Relaxed surfaces of ZnO (P63mc)

Miller indices refer to the conventional cell with roughly a = 3.3 Å, c = 5.2 Å. A slab's termination, or an adsorbate's site, needn't be the most stable one. Unless it was free, the lattice is the bulk crystal's, which may come from another functional.

A (10-10) slab with OH added as an adsorbate (HO13Zn12, net moment 0.6 μB), relaxed in r2SCAN with the first 12 atoms held:
26
Lattice="3.2357 5.209 0 -3.2357 5.209 0 0 0 20.4785" pbc="T T F"
O -1.618 7.175 5.724
O 1.618 7.175 5.724
Zn -1.618 5.367 6.089
Zn 1.618 5.367 6.089
Zn 0 2.589 6.512
Zn 0 7.798 6.512
O 0 4.549 6.695
O 0 9.758 6.695
O 0 1.934 8.481
O 0 7.143 8.481
Zn 0 5.181 8.635
Zn 0 10.39 8.635
Zn 1.618 7.807 9.344
O 1.618 4.46 9.415
O -1.618 4.565 9.479
Zn -1.619 7.709 9.502
O 1.62 6.998 11.086
Zn 1.624 5.075 11.366
Zn -1.617 5.171 11.455
O -1.618 7.138 11.486
O 0.002 4.449 12.091
O 0.004 9.656 12.1
Zn -0.157 2.547 12.236
Zn 0.162 7.754 12.229
O 1.622 7.513 13.592
H -1.617 2.973 14.284

A (10-10) slab with OH added as an adsorbate (HO13Zn12, net moment 0.9 μB), relaxed in r2SCAN with the first 12 atoms held:
26
Lattice="3.2357 5.209 0 -3.2357 5.209 0 0 0 20.4785" pbc="T T F"
O -1.618 7.175 5.724
O 1.618 7.175 5.724
Zn -1.618 5.367 6.089
Zn 1.618 5.367 6.089
Zn 0 2.589 6.512
Zn 0 7.798 6.512
O 0 4.549 6.695
O 0 9.758 6.695
O 0 1.934 8.481
O 0 7.143 8.481
Zn 0 5.181 8.635
Zn 0 10.39 8.635
Zn -1.63 7.762 9.386
Zn 1.633 7.757 9.411
O -1.622 4.52 9.472
O 1.621 4.52 9.463
O -1.626 7.093 11.268
O 1.641 7.091 11.304
Zn -1.63 5.122 11.431
Zn 1.611 5.128 11.409
Zn 0.006 7.838 11.928
O -0.006 4.398 12.095
O -0.018 9.673 12.216
Zn 0.036 2.555 12.329
H 0.024 0.548 13.681
O 0.284 1.477 13.805

A (10-10) slab with OH added as an adsorbate (HO13Zn12, net moment 1 μB), relaxed in HSE06+D4 with the first 12 atoms held:
26
Lattice="3.2357 5.209 0 -3.2357 5.209 0 0 0 20.4785" pbc="T T F"
O -1.618 7.175 5.724
O 1.618 7.175 5.724
Zn -1.618 5.367 6.089
Zn 1.618 5.367 6.089
Zn 0 2.589 6.512
Zn 0 7.798 6.512
O 0 4.549 6.695
O 0 9.758 6.695
O 0 1.934 8.481
O 0 7.143 8.481
Zn 0 5.181 8.635
Zn 0 10.39 8.635
Zn 1.616 7.791 9.339
O 1.613 4.465 9.451
O -1.612 4.568 9.513
Zn -1.614 7.704 9.469
O 1.588 7.037 11.113
Zn 1.691 5.102 11.322
Zn -1.714 5.232 11.396
O -1.616 7.185 11.5
O -0.023 4.403 11.998
O -0.008 9.74 12.238
Zn -0.153 2.374 12.282
Zn 0.175 7.839 12.261
O 1.664 7.494 13.642
H -1.545 2.858 14.408

A (10-10) slab with OH added as an adsorbate (HO13Zn12, net moment 1 μB), relaxed in HSE06+D4 with the first 12 atoms held:
26
Lattice="3.2357 5.209 0 -3.2357 5.209 0 0 0 20.4785" pbc="T T F"
O -1.618 7.175 5.724
O 1.618 7.175 5.724
Zn -1.618 5.367 6.089
Zn 1.618 5.367 6.089
Zn 0 2.589 6.512
Zn 0 7.798 6.512
O 0 4.549 6.695
O 0 9.758 6.695
O 0 1.934 8.481
O 0 7.143 8.481
Zn 0 5.181 8.635
Zn 0 10.39 8.635
Zn -1.629 7.763 9.373
Zn 1.63 7.765 9.373
O -1.622 4.529 9.482
O 1.622 4.528 9.482
O -1.611 7.146 11.292
O 1.609 7.144 11.291
Zn -1.558 5.168 11.388
Zn 1.555 5.166 11.386
Zn 0 7.944 11.902
Zn -0.001 2.614 12.225
O -0.001 4.489 12.227
O -0.001 9.792 12.244
H -0.01 0.351 13.236
O -0.025 1.288 13.778
